Relaxed structures: Pnma Sr3GeO(100) on F-43m InP(110)

1 cell of Sr3GeO(100) on 3 of InP(110), with [001] along [1-1-2]; the film is strained by +1.2% and +1.1% in the plane and −0.5% along its normal. The learned potential PET-MAD placed the film on the substrate, for up to three pairs of terminations. DFT then relaxed up to 6 Å on each side of the interface, with the rest of the substrate held and the rest of the film rigid, and the same atoms of each slab alone.

The interface (14 Ge, 33 In, 14 O, 33 P and 42 Sr atoms), relaxed in r2SCAN+rVV10:
136
Lattice="4.162 5.886 0 -8.3241 5.886 0 0 0 60.48" pbc="T T F"
P -2.083 4.235 7.081
P 2.079 4.235 7.081
P -2.083 10.121 7.081
In -4.165 5.468 7.742
In -0.003 5.468 7.742
In -4.165 11.354 7.742
In -2.078 2.93 9.301
In -6.24 8.816 9.301
In -2.078 8.816 9.301
P 0.002 1.466 9.401
P -4.16 7.352 9.401
P 0.002 7.352 9.401
P -2.08 4.383 11.435
P 2.082 4.383 11.435
P -2.08 10.269 11.435
In -4.16 5.865 11.495
In 0.002 5.865 11.495
In -4.16 11.752 11.495
P 0 1.472 13.541
In -2.081 2.943 13.541
In 2.081 2.943 13.541
P -4.162 7.357 13.541
P 0 7.357 13.541
In -2.081 8.829 13.541
In 0 0 15.622
P -6.243 4.414 15.622
P -2.081 4.415 15.622
P 2.081 4.415 15.622
In -4.162 5.886 15.622
In 0 5.886 15.622
P 0 1.472 17.703
In -2.081 2.943 17.703
In 2.081 2.943 17.703
P -4.162 7.357 17.703
P 0 7.357 17.703
In -2.081 8.829 17.703
In 0 0 19.784
P -6.243 4.414 19.784
P -2.081 4.415 19.784
P 2.081 4.415 19.784
In -4.162 5.886 19.784
In 0 5.886 19.784
P 0 1.472 21.865
In -2.081 2.943 21.865
In 2.081 2.943 21.865
P -4.162 7.357 21.865
P 0 7.357 21.865
In -2.081 8.829 21.865
P 2.094 4.423 23.94
P -2.059 4.455 23.899
In 0.036 5.868 23.881
In -4.194 5.895 23.956
P -2.102 10.298 23.973
In 0.003 0.051 24.054
P 0.086 7.481 25.837
In -1.965 3.066 26.003
P -4.201 7.266 26.039
In -6.201 8.784 25.964
In -2.165 8.752 26.018
P 0.022 1.397 26.338
P -2.152 4.853 27.934
In 0.299 6 27.85
P 2.141 4.205 28.196
P -2.105 9.638 28.404
In -3.988 11.408 28.6
Sr -4.655 6.549 28.849
In -3.892 3.073 29.126
Sr -0.396 2.924 29.386
Sr -1.62 5.983 30.811
O -3.733 7.461 31.018
O 0.38 4.533 31.202
Ge -7.705 6.4 31.174
Sr -5.763 9.105 31.156
Ge -3.345 3.308 31.622
Sr -2.382 9.326 31.727
Sr 1.671 6.28 32.315
Sr -4.532 6.21 32.899
Sr -0.525 3.334 33.037
Sr -7.784 6.082 34.406
O -1.711 1.502 34.518
O -5.828 4.504 34.478
Sr 0.13 8.626 34.541
Ge -5.893 8.843 34.527
Ge -1.707 5.93 34.64
Sr 1.56 5.617 36.03
Sr -3.09 8.906 36.028
Sr -1.009 3.017 36.373
Sr -4.684 5.617 36.371
Ge -7.952 5.914 37.861
Sr -1.468 6.268 37.928
O 0.376 4.462 37.969
O -3.781 7.405 37.969
Sr -6.096 8.542 38.012
Ge -3.773 3.009 38.072
Sr 1.769 5.902 39.567
Sr -2.879 9.191 39.566
Sr -0.802 3.308 39.911
Sr -4.473 5.904 39.911
Ge -5.856 8.896 41.399
O -1.7 1.518 41.508
O -5.865 4.461 41.507
Sr -7.711 6.268 41.549
Sr 0.147 8.541 41.468
Ge -1.712 5.916 41.612
Sr 1.56 5.617 43.107
Sr -3.09 8.906 43.105
Sr -4.684 5.617 43.448
Sr -1.009 3.017 43.45
Ge -7.952 5.914 44.938
O 0.376 4.462 45.046
Sr -1.468 6.268 45.005
O -3.781 7.405 45.046
Ge -3.773 3.009 45.15
Sr -6.096 8.542 45.089
Sr 1.769 5.902 46.644
Sr -2.879 9.191 46.643
Sr -0.802 3.308 46.988
Sr -4.473 5.904 46.988
Ge -5.879 8.855 48.412
O -1.682 1.52 48.571
O -5.865 4.476 48.572
Sr -7.71 6.263 48.578
Sr 0.18 8.592 48.587
Ge -1.736 5.879 48.678
Sr 1.494 5.557 50.035
Sr -3.12 8.819 50.034
Sr -0.975 2.893 50.688
Sr -4.807 5.602 50.689
Ge -8.014 5.834 51.888
Ge -3.923 2.789 51.999
Sr -1.621 6.05 51.992
O 0.537 4.582 52.079
O -3.721 7.592 52.078
Sr -6.086 8.562 52.22
Sr 1.738 6.263 53.394
Sr -2.537 9.289 53.395

The strained slab of Pnma Sr3GeO(100) alone (14 Ge, 14 O and 42 Sr atoms), relaxed in r2SCAN+rVV10:
70
Lattice="4.162 5.886 0 -8.3241 5.886 0 0 0 38.4" pbc="T T F"
Sr -0.937 2.756 7.301
Sr -5.007 5.634 7.3
O 0.259 4.436 8.64
Sr -1.484 6.299 8.569
O -3.822 7.322 8.64
Ge -7.763 6.248 8.747
Sr -5.885 8.904 8.715
Ge -3.656 3.227 8.817
Sr 1.738 6.14 10.024
Sr -2.707 9.284 10.023
Sr -0.668 3.439 10.665
Sr -4.452 6.114 10.663
Ge -5.8 9.024 12.023
O -1.688 1.615 12.14
O -5.832 4.545 12.139
Sr -7.725 6.302 12.133
Sr 0.192 8.669 12.137
Ge -1.65 6.064 12.243
Sr 1.594 5.721 13.723
Sr -3.056 9.009 13.721
Sr -0.974 3.121 14.066
Sr -4.65 5.72 14.063
Ge -7.918 6.017 15.554
Sr -1.433 6.371 15.621
O 0.411 4.565 15.662
O -3.746 7.509 15.662
Sr -6.062 8.646 15.705
Ge -3.738 3.112 15.765
Sr 1.803 6.006 17.26
Sr -2.844 9.294 17.259
Sr -0.767 3.412 17.604
Sr -4.439 6.008 17.603
Ge -5.821 9 19.091
O -1.665 1.621 19.201
O -5.831 4.565 19.2
Sr -7.676 6.372 19.241
Sr 0.181 8.645 19.161
Ge -1.677 6.02 19.305
Sr 1.594 5.721 20.8
Sr -3.056 9.009 20.798
Sr -0.974 3.121 21.143
Sr -4.65 5.72 21.14
Ge -7.918 6.017 22.631
O 0.411 4.565 22.739
Sr -1.433 6.371 22.698
O -3.746 7.509 22.739
Ge -3.738 3.112 22.842
Sr -6.062 8.646 22.782
Sr 1.803 6.006 24.337
Sr -2.844 9.294 24.336
Sr -0.767 3.412 24.681
Sr -4.439 6.008 24.68
Ge -5.844 8.959 26.104
O -1.647 1.624 26.264
Sr -3.948 2.809 26.279
O -5.831 4.58 26.264
Sr -7.675 6.367 26.271
Ge -1.702 5.982 26.371
Sr 1.529 5.66 27.727
Sr -3.085 8.923 27.727
Sr -0.94 2.997 28.381
Sr -4.772 5.705 28.382
Ge -7.979 5.937 29.58
Ge -3.889 2.893 29.692
Sr -1.586 6.153 29.685
O 0.572 4.686 29.771
O -3.686 7.696 29.77
Sr -6.052 8.665 29.913
Sr 1.772 6.367 31.087
Sr -2.503 9.393 31.087

The interface (14 Ge, 33 In, 14 O, 33 P and 42 Sr atoms), relaxed in r2SCAN+rVV10:
136
Lattice="4.162 5.886 0 -8.3241 5.886 0 0 0 60.48" pbc="T T F"
P -2.083 4.235 7.037
P 2.079 4.235 7.037
P -2.083 10.121 7.037
In -4.165 5.468 7.698
In -0.003 5.468 7.698
In -4.165 11.354 7.698
In -2.078 2.93 9.257
In -6.24 8.816 9.257
In -2.078 8.816 9.257
P 0.002 1.466 9.357
P -4.16 7.352 9.357
P 0.002 7.352 9.357
P -2.08 4.383 11.391
P 2.082 4.383 11.391
P -2.08 10.269 11.391
In -4.16 5.865 11.451
In 0.002 5.865 11.451
In -4.16 11.752 11.451
P 0 1.472 13.497
In -2.081 2.943 13.497
In 2.081 2.943 13.497
P -4.162 7.357 13.497
P 0 7.357 13.497
In -2.081 8.829 13.497
In 0 0 15.578
P -6.243 4.414 15.578
P -2.081 4.415 15.578
P 2.081 4.415 15.578
In -4.162 5.886 15.578
In 0 5.886 15.578
P 0 1.472 17.659
In -2.081 2.943 17.659
In 2.081 2.943 17.659
P -4.162 7.357 17.659
P 0 7.357 17.659
In -2.081 8.829 17.659
In 0 0 19.74
P -6.243 4.414 19.74
P -2.081 4.415 19.74
P 2.081 4.415 19.74
In -4.162 5.886 19.74
In 0 5.886 19.74
P 0 1.472 21.821
In -2.081 2.943 21.821
In 2.081 2.943 21.821
P -4.162 7.357 21.821
P 0 7.357 21.821
In -2.081 8.829 21.821
In -4.131 5.872 23.842
P -2.073 4.426 23.897
P 2.054 4.413 23.93
P -6.226 4.455 23.857
In 4.125 5.895 23.912
In -0.002 5.941 24.015
P -4.086 7.481 25.802
In -2.05 2.903 25.924
P -0.049 1.383 25.993
In 1.987 2.868 25.977
In -1.977 8.957 25.965
P 0.01 7.287 26.301
In -3.878 6.009 27.825
P -6.335 4.862 27.895
P -2.039 4.202 28.164
P 2.034 3.751 28.366
In 0.153 5.523 28.57
Sr -0.519 0.685 28.807
In -3.912 8.975 29.091
Sr -0.421 8.816 29.351
Sr -5.817 5.99 30.773
O 0.393 1.585 30.983
Sr -1.639 3.225 31.137
Ge 0.58 6.407 31.145
O -3.817 4.541 31.17
Ge -3.381 9.207 31.592
Sr 1.749 3.452 31.671
Sr -2.529 6.293 32.281
Sr -0.404 0.332 32.869
Sr -4.726 3.344 33.006
Sr 0.502 6.088 34.374
Ge -1.774 2.961 34.505
O 2.459 4.515 34.453
O -1.752 7.397 34.486
Sr -4.074 8.635 34.509
Ge -5.908 5.938 34.612
Sr 1.033 3.028 36
Sr -2.64 5.626 35.998
Sr 3.6 5.625 36.343
Sr -1.048 8.913 36.341
Ge 0.322 5.93 37.832
O 0.339 1.527 37.939
O -3.825 4.475 37.939
Sr -5.668 6.276 37.898
Sr -1.981 2.671 37.983
Ge -3.81 8.903 38.043
Sr 1.233 3.32 39.537
Sr -2.442 5.92 39.536
Sr 3.806 5.918 39.882
Sr -0.847 9.207 39.881
Ge -1.727 3.015 41.369
Sr -4.063 8.556 41.438
O 2.417 4.474 41.478
Sr 0.576 6.276 41.519
O -1.743 7.414 41.477
Ge -5.918 5.929 41.583
Sr 1.033 3.028 43.078
Sr -2.64 5.626 43.076
Sr 3.6 5.625 43.42
Sr -1.048 8.913 43.418
Ge 0.322 5.93 44.909
O 0.339 1.527 45.016
O -3.825 4.475 45.017
Sr -5.668 6.276 44.975
Sr -1.981 2.671 45.06
Ge -3.81 8.903 45.12
Sr 1.233 3.32 46.615
Sr -2.442 5.92 46.613
Sr 3.806 5.918 46.959
Sr -0.847 9.207 46.958
Ge -1.783 3.075 48.475
O 2.437 4.497 48.533
O -1.74 7.406 48.522
Sr -4.059 8.565 48.519
Ge -5.943 5.943 48.647
Sr 0.576 6.244 48.584
Sr 1.08 2.966 50.041
Sr -0.932 9.072 50.207
Sr -2.583 5.821 50.397
Sr 3.582 5.675 50.655
Ge 0.374 5.912 51.904
Ge -3.833 8.754 51.936
O 0.543 1.791 52.112
Sr -1.875 2.806 52.15
O -4.069 4.08 52.184
Sr -5.714 6.077 52.198
Sr 1.722 3.532 53.373
Sr -1.164 8.215 53.426

The strained slab of Pnma Sr3GeO(100) alone (14 Ge, 14 O and 42 Sr atoms), relaxed in r2SCAN+rVV10:
70
Lattice="4.162 5.886 0 -8.3241 5.886 0 0 0 38.4" pbc="T T F"
Sr 3.255 5.639 7.27
Sr -0.999 8.647 7.27
Sr -5.709 6.304 8.54
O 0.277 1.441 8.61
O -3.965 4.441 8.61
Sr -1.785 3.023 8.684
Ge 0.499 6.253 8.716
Ge -3.719 9.118 8.787
Sr 1.392 3.403 9.993
Sr -2.486 6.145 9.993
Sr 3.808 6.12 10.634
Sr -0.73 9.328 10.633
Ge -1.7 3.142 11.992
O 2.429 4.549 12.11
Sr 0.536 6.305 12.103
O -1.75 7.504 12.108
Sr -4.032 8.673 12.106
Ge -5.875 6.067 12.213
Sr 1.044 3.124 13.693
Sr -2.629 5.722 13.691
Sr 3.611 5.722 14.036
Sr -1.037 9.009 14.033
Ge 0.332 6.027 15.524
O 0.349 1.623 15.631
O -3.814 4.571 15.632
Sr -5.657 6.373 15.59
Sr -1.97 2.767 15.675
Ge -3.8 8.999 15.735
Sr 1.244 3.416 17.23
Sr -2.431 6.017 17.228
Sr 3.816 6.014 17.574
Sr -0.836 9.304 17.573
Ge -1.716 3.112 19.061
Sr -4.052 8.653 19.13
O 2.428 4.57 19.17
Sr 0.586 6.373 19.211
O -1.733 7.511 19.169
Ge -5.907 6.025 19.275
Sr 1.044 3.124 20.77
Sr -2.629 5.722 20.768
Sr 3.611 5.722 21.113
Sr -1.037 9.009 21.11
Ge 0.332 6.027 22.601
O 0.349 1.623 22.709
O -3.814 4.571 22.709
Sr -5.657 6.373 22.668
Sr -1.97 2.767 22.752
Ge -3.8 8.999 22.812
Sr 1.244 3.416 24.307
Sr -2.431 6.017 24.305
Sr 3.816 6.014 24.651
Sr -0.836 9.304 24.65
Ge -1.772 3.171 26.167
O 2.448 4.593 26.225
O -1.729 7.502 26.215
Sr -4.049 8.662 26.211
Ge -5.932 6.04 26.339
Sr 0.586 6.34 26.276
Sr 1.091 3.063 27.733
Sr -0.922 9.169 27.899
Sr -2.572 5.917 28.089
Sr 3.592 5.771 28.347
Ge 0.385 6.008 29.596
Ge -3.822 8.851 29.628
O 0.553 1.888 29.805
Sr -1.864 2.902 29.842
O -4.059 4.176 29.876
Sr -5.703 6.173 29.89
Sr 1.733 3.628 31.065
Sr -1.154 8.312 31.118
